Relaxed structures from a DFT study of SiMe3(NMe2) adsorbed on hydroxylated monoclinic HfO2(-111), with 2.3 terminal OH and 2.3 bridging OH per nm²

They can include metastable forms and reference structures, such as a clean host or a free molecule. Learned potentials proposed many of the starting structures, and made any amorphous part.

A slab (C5H27Hf36NO78Si), relaxed in r2SCAN+rVV10 with the first 45 atoms held:
148
Lattice="11.8704 0 0 -4.9449 11.0328 0 0 0 32" pbc="T T F"
H 5.751 0.775 5.004
H 0.148 4.439 5
H 6.411 8.122 5.001
O 6.536 0.742 5.556
O 0.933 4.409 5.553
O 7.196 8.091 5.554
H 7.313 2.317 5.789
H 1.708 5.995 5.787
H -3.897 9.674 5.787
O 7.827 3.063 6.194
O 2.221 6.74 6.193
O -3.384 10.418 6.194
O 10.59 0.437 6.717
O 4.985 4.115 6.717
O -0.62 7.793 6.717
O 4.18 0.523 6.891
O -1.425 4.201 6.891
O 4.84 7.878 6.891
O 1.743 1.992 7.309
Hf 9.5 2.307 7.263
O 8.008 5.67 7.308
Hf 3.895 5.984 7.263
O 2.403 9.348 7.307
Hf -1.71 9.662 7.263
Hf 6.26 0.164 7.485
O 8.253 0.694 7.528
Hf 3.756 2.563 7.468
Hf 0.655 3.841 7.484
O 2.648 4.372 7.528
Hf -1.849 6.241 7.467
Hf 6.92 7.519 7.484
O -2.957 8.05 7.527
Hf 4.416 9.918 7.467
Hf 0.508 0.409 7.787
Hf 6.774 4.087 7.787
Hf 1.168 7.764 7.787
O 5.817 2.115 8.188
O 0.213 5.793 8.187
O 6.478 9.47 8.187
O -0.555 2.245 8.378
O 5.71 5.923 8.378
O 0.104 9.6 8.378
O 8.502 3.201 8.729
O 2.897 6.879 8.728
O -2.708 10.556 8.728
O 3.7 2.765 9.435
O -1.906 6.438 9.433
O 4.358 10.118 9.433
O 6.614 0.151 9.788
O 1.006 3.827 9.795
O 7.273 7.501 9.784
O 0.204 0.304 9.945
O 6.471 3.974 9.939
O 0.864 7.651 9.936
Hf 5.492 1.978 10.295
Hf -0.112 5.651 10.291
Hf 6.153 9.333 10.293
Hf 5.995 5.952 10.54
Hf 0.392 9.63 10.542
O 4.226 0.414 10.618
Hf -0.275 2.284 10.597
O -1.381 4.09 10.615
O 4.885 7.767 10.615
O 9.624 1.678 10.688
O 4.017 5.36 10.672
O -1.585 9.035 10.67
Hf -2.702 10.852 10.747
Hf 8.523 3.493 10.758
Hf 2.906 7.172 10.75
Hf 8.363 0.11 10.981
Hf 2.755 3.797 10.982
Hf -2.849 7.476 10.976
O 1.771 1.799 11.349
O 8.035 5.466 11.349
O 2.428 9.144 11.349
O 7.241 1.953 11.515
O 1.625 5.629 11.515
O -3.975 9.309 11.494
O 4.557 3.012 11.841
O -1.048 6.675 11.843
O 5.209 10.353 11.844
O -0.29 2.549 12.633
O 5.983 6.209 12.57
O 0.375 9.874 12.569
O 3.2 7.198 12.921
O -2.407 10.871 12.911
O 8.821 3.532 12.955
O 2.436 3.662 13.077
O -3.188 7.349 13.059
O 3.08 10.997 13.069
Hf 1.461 1.682 13.487
Hf 7.731 5.354 13.488
Hf 2.126 9.032 13.51
O 5.596 1.384 13.72
O 6.255 8.742 13.743
Hf 7.594 1.917 13.768
Hf 4.498 3.201 13.803
Hf 1.989 5.598 13.8
Hf -1.108 6.901 13.797
Hf -3.621 9.28 13.792
Hf 5.149 10.56 13.807
O -0.01 5.071 13.85
O 0.241 0.089 13.994
O 6.515 3.757 14.026
Hf 5.006 7.142 14.032
O 0.909 7.442 14.007
Hf -0.601 10.819 14.026
Hf -1.285 3.485 14.222
O 9.643 1.544 14.395
O 4.078 5.243 14.397
O -1.554 8.919 14.407
O -2.366 5.399 14.531
O 3.271 1.658 14.566
O 3.919 9.015 14.577
O 0.523 2.689 15.09
O 6.688 6.388 15.099
O 1.058 10.049 15.087
H 1.053 3.432 15.477
H 7.204 7.144 15.485
H 1.583 10.823 15.458
O 7.296 1.194 15.684
O 1.822 4.991 15.749
O -3.901 8.702 15.733
H 8.13 1.01 16.124
H 11.353 0.469 16.185
H 2.676 4.936 16.186
H -3.089 8.658 16.245
H 8.349 4.508 16.366
N -1.614 3.654 16.712
H -1.628 5.761 16.727
H 8.292 2.807 16.85
H 0.006 5.053 16.799
H 9.749 0.296 16.968
C 8.802 3.754 17.01
C 10.788 0.607 17.107
C -1.023 4.955 17.143
H 1.577 2.26 17.304
Si -0.873 2.341 17.758
H 6.269 10.966 17.858
H 8.635 4.068 18.044
C 0.939 2.635 18.102
H -1.051 5.055 18.236
H 1.186 3.684 18.273
H 1.187 2.088 19.017
H 9.07 2.103 19.352
C 10.115 2.411 19.414
H 10.147 3.396 19.884
H 10.619 1.715 20.09

A slab (C5H27Hf36NO78Si), relaxed in r2SCAN+rVV10 with the first 45 atoms held:
148
Lattice="11.8704 0 0 -4.9449 11.0328 0 0 0 32" pbc="T T F"
H 5.751 0.775 5.004
H 0.148 4.439 5
H 6.411 8.122 5.001
O 6.536 0.742 5.556
O 0.933 4.409 5.553
O 7.196 8.091 5.554
H 7.313 2.317 5.789
H 1.708 5.995 5.787
H -3.897 9.674 5.787
O 7.827 3.063 6.194
O 2.221 6.74 6.193
O -3.384 10.418 6.194
O 10.59 0.437 6.717
O 4.985 4.115 6.717
O -0.62 7.793 6.717
O 4.18 0.523 6.891
O -1.425 4.201 6.891
O 4.84 7.878 6.891
O 1.743 1.992 7.309
Hf 9.5 2.307 7.263
O 8.008 5.67 7.308
Hf 3.895 5.984 7.263
O 2.403 9.348 7.307
Hf -1.71 9.662 7.263
Hf 6.26 0.164 7.485
O 8.253 0.694 7.528
Hf 3.756 2.563 7.468
Hf 0.655 3.841 7.484
O 2.648 4.372 7.528
Hf -1.849 6.241 7.467
Hf 6.92 7.519 7.484
O -2.957 8.05 7.527
Hf 4.416 9.918 7.467
Hf 0.508 0.409 7.787
Hf 6.774 4.087 7.787
Hf 1.168 7.764 7.787
O 5.817 2.115 8.188
O 0.213 5.793 8.187
O 6.478 9.47 8.187
O -0.555 2.245 8.378
O 5.71 5.923 8.378
O 0.104 9.6 8.378
O 8.502 3.201 8.729
O 2.897 6.879 8.728
O -2.708 10.556 8.728
O 3.698 2.762 9.434
O -1.907 6.439 9.435
O 4.359 10.118 9.432
O 6.613 0.15 9.787
O 1.004 3.828 9.796
O 7.276 7.5 9.787
O 0.204 0.304 9.945
O 6.471 3.975 9.938
O 0.864 7.652 9.936
Hf 5.492 1.977 10.294
Hf -0.116 5.654 10.296
Hf 6.156 9.332 10.292
Hf 5.997 5.952 10.539
Hf 0.39 9.63 10.541
O 4.224 0.414 10.619
Hf -0.274 2.284 10.598
O -1.38 4.089 10.62
O 4.886 7.768 10.61
O 9.626 1.677 10.686
O 4.017 5.361 10.671
Hf 2.908 7.175 10.747
O -1.587 9.036 10.672
Hf -2.703 10.854 10.748
Hf 8.523 3.491 10.758
Hf 8.363 0.11 10.977
Hf 2.755 3.796 10.978
Hf -2.845 7.475 10.985
O 2.43 9.146 11.346
O 1.765 1.8 11.355
O 8.037 5.464 11.353
O 7.243 1.953 11.51
O 1.628 5.631 11.511
O -3.975 9.309 11.499
O 4.556 3.014 11.834
O 5.212 10.355 11.841
O -1.05 6.676 11.854
O -0.296 2.544 12.639
O 5.985 6.212 12.569
O 0.376 9.874 12.567
O 3.207 7.203 12.914
O -2.415 10.877 12.914
O 8.821 3.52 12.956
O 2.434 3.66 13.073
O -3.188 7.348 13.069
O 3.08 10.998 13.068
Hf 1.455 1.683 13.501
Hf 7.732 5.35 13.488
Hf 2.127 9.035 13.506
O 5.595 1.381 13.695
O 6.257 8.74 13.743
Hf 7.595 1.911 13.769
Hf 4.498 3.2 13.796
O -0.009 5.071 13.835
Hf 1.994 5.603 13.774
Hf -1.112 6.904 13.819
Hf -3.622 9.283 13.795
Hf 5.152 10.559 13.803
O 0.238 0.088 14.02
O 6.51 3.757 14.012
Hf 5.008 7.141 14.031
O 0.914 7.445 13.988
Hf -0.603 10.824 14.019
Hf -1.279 3.496 14.218
O 9.641 1.533 14.41
O 4.074 5.243 14.391
O -1.556 8.93 14.402
O -2.367 5.386 14.527
O 3.275 1.661 14.564
O 3.921 9.016 14.576
O 0.525 2.705 15.105
O 6.688 6.384 15.102
O 1.058 10.052 15.085
H 1.048 3.462 15.47
H 7.204 7.145 15.481
H 1.571 10.829 15.461
O 7.232 1.244 15.692
O 1.8 5.03 15.728
O 7.974 8.686 15.736
H 8.099 3.342 16.108
H -0.003 6.412 16.149
H 2.653 4.982 16.169
H 7.994 1.143 16.267
H -3.085 8.673 16.25
H -1.734 6.774 16.572
H 9.819 1.513 16.716
N 10.13 3.604 16.739
H 8.483 4.959 16.685
C 8.676 3.9 16.846
C -0.754 6.459 16.942
H -0.445 1.994 17.207
C 10.373 2.249 17.297
H 1.275 3.547 17.646
H -0.409 7.221 17.646
H 8.288 3.607 17.827
Si -0.889 4.811 17.804
H 10.06 2.188 18.347
C 0.727 4.101 18.404
H 1.369 4.92 18.739
H 9.021 5.644 19.145
H 0.552 3.444 19.259
C -1.93 5.089 19.339
H 9.674 4.16 19.848
H -1.333 5.677 20.042

A slab (C5H27Hf36NO78Si), relaxed in r2SCAN+rVV10 with the first 45 atoms held:
148
Lattice="11.8704 0 0 -4.9449 11.0328 0 0 0 32" pbc="T T F"
H 5.751 0.775 5.004
H 0.148 4.439 5
H 6.411 8.122 5.001
O 6.536 0.742 5.556
O 0.933 4.409 5.553
O 7.196 8.091 5.554
H 7.313 2.317 5.789
H 1.708 5.995 5.787
H -3.897 9.674 5.787
O 7.827 3.063 6.194
O 2.221 6.74 6.193
O -3.384 10.418 6.194
O 10.59 0.437 6.717
O 4.985 4.115 6.717
O -0.62 7.793 6.717
O 4.18 0.523 6.891
O -1.425 4.201 6.891
O 4.84 7.878 6.891
O 1.743 1.992 7.309
Hf 9.5 2.307 7.263
O 8.008 5.67 7.308
Hf 3.895 5.984 7.263
O 2.403 9.348 7.307
Hf -1.71 9.662 7.263
Hf 6.26 0.164 7.485
O 8.253 0.694 7.528
Hf 3.756 2.563 7.468
Hf 0.655 3.841 7.484
O 2.648 4.372 7.528
Hf -1.849 6.241 7.467
Hf 6.92 7.519 7.484
O -2.957 8.05 7.527
Hf 4.416 9.918 7.467
Hf 0.508 0.409 7.787
Hf 6.774 4.087 7.787
Hf 1.168 7.764 7.787
O 5.817 2.115 8.188
O 0.213 5.793 8.187
O 6.478 9.47 8.187
O -0.555 2.245 8.378
O 5.71 5.923 8.378
O 0.104 9.6 8.378
O 8.502 3.201 8.729
O 2.897 6.879 8.728
O -2.708 10.556 8.728
O 3.698 2.766 9.435
O -1.907 6.444 9.435
O 4.36 10.12 9.435
O 6.613 0.149 9.787
O 1.007 3.825 9.788
O 7.275 7.502 9.789
O 0.206 0.299 9.938
O 6.469 3.975 9.938
O 0.865 7.656 9.94
Hf 5.49 1.976 10.296
Hf -0.116 5.656 10.298
Hf 6.153 9.331 10.296
Hf -0.268 2.276 10.546
Hf 5.998 5.953 10.545
O 4.223 0.414 10.613
O -1.381 4.089 10.621
O 4.887 7.768 10.621
Hf 0.391 9.634 10.555
O 9.624 1.682 10.674
O 4.019 5.358 10.673
Hf 2.906 7.172 10.75
O -1.582 9.036 10.685
Hf 8.51 3.494 10.752
Hf -2.697 10.85 10.753
Hf 8.361 0.12 10.984
Hf 2.754 3.796 10.985
Hf -2.847 7.471 10.99
O 1.768 1.793 11.357
O 8.034 5.468 11.356
O 2.432 9.15 11.353
O 7.233 1.95 11.508
O 1.63 5.63 11.503
O -3.969 9.306 11.504
O 4.551 3.005 11.848
O 5.216 10.37 11.844
O -1.057 6.677 11.851
O -0.282 2.527 12.58
O 5.98 6.197 12.576
O 0.389 9.916 12.585
O 8.8 3.518 12.922
O 3.202 7.199 12.918
O -2.404 10.89 12.932
O 2.419 3.664 13.08
O -3.188 7.322 13.083
O 3.092 11.015 13.082
Hf 1.47 1.681 13.511
Hf 7.731 5.354 13.514
Hf 2.135 9.036 13.501
O 6.251 8.744 13.72
O 5.594 1.391 13.765
Hf 7.588 1.923 13.807
Hf 4.492 3.216 13.809
O -0.011 5.066 13.757
Hf 1.982 5.607 13.801
Hf -1.116 6.888 13.821
Hf -3.618 9.271 13.806
Hf 5.158 10.563 13.807
O 0.247 0.088 14.026
Hf -1.263 3.462 14.037
O 6.508 3.768 14.018
Hf 5.008 7.143 14.032
O 0.905 7.452 13.983
Hf -0.607 10.827 14.064
O 9.663 1.567 14.416
O 4.052 5.244 14.412
O -1.534 8.912 14.355
O 3.258 1.687 14.566
O -2.352 5.327 14.581
O 3.927 9.018 14.573
O 0.417 2.714 15.107
O 6.68 6.396 15.097
O 1.111 10.052 15.096
H 0.931 3.465 15.501
H 7.201 7.173 15.463
H 1.626 10.81 15.488
O 7.315 1.314 15.739
O 1.7 5.043 15.743
O 7.988 8.626 15.7
H -3.091 8.416 16.245
H 8.123 1.266 16.257
H 2.51 4.988 16.258
H -0.763 6.511 16.332
H -2.225 10.764 16.439
H -0.047 8.141 16.514
H -0.463 10.455 16.703
C -0.594 7.35 17.029
C -1.42 10.694 17.177
H 9.062 5.968 17.306
N -1.867 7.826 17.55
H 3.624 0.641 17.648
H 0.057 6.92 17.804
C -2.656 6.719 18.088
H 7.57 9.543 18.308
H 8.233 7.071 18.404
Si -1.846 9.354 18.416
H -2.167 6.226 18.941
C -3.552 9.657 19.096
H 0.444 9.217 19.371
H -3.62 10.68 19.476
C -0.563 9.345 19.776
H -3.806 8.984 19.918
H -0.575 10.284 20.335
H -0.742 8.535 20.487
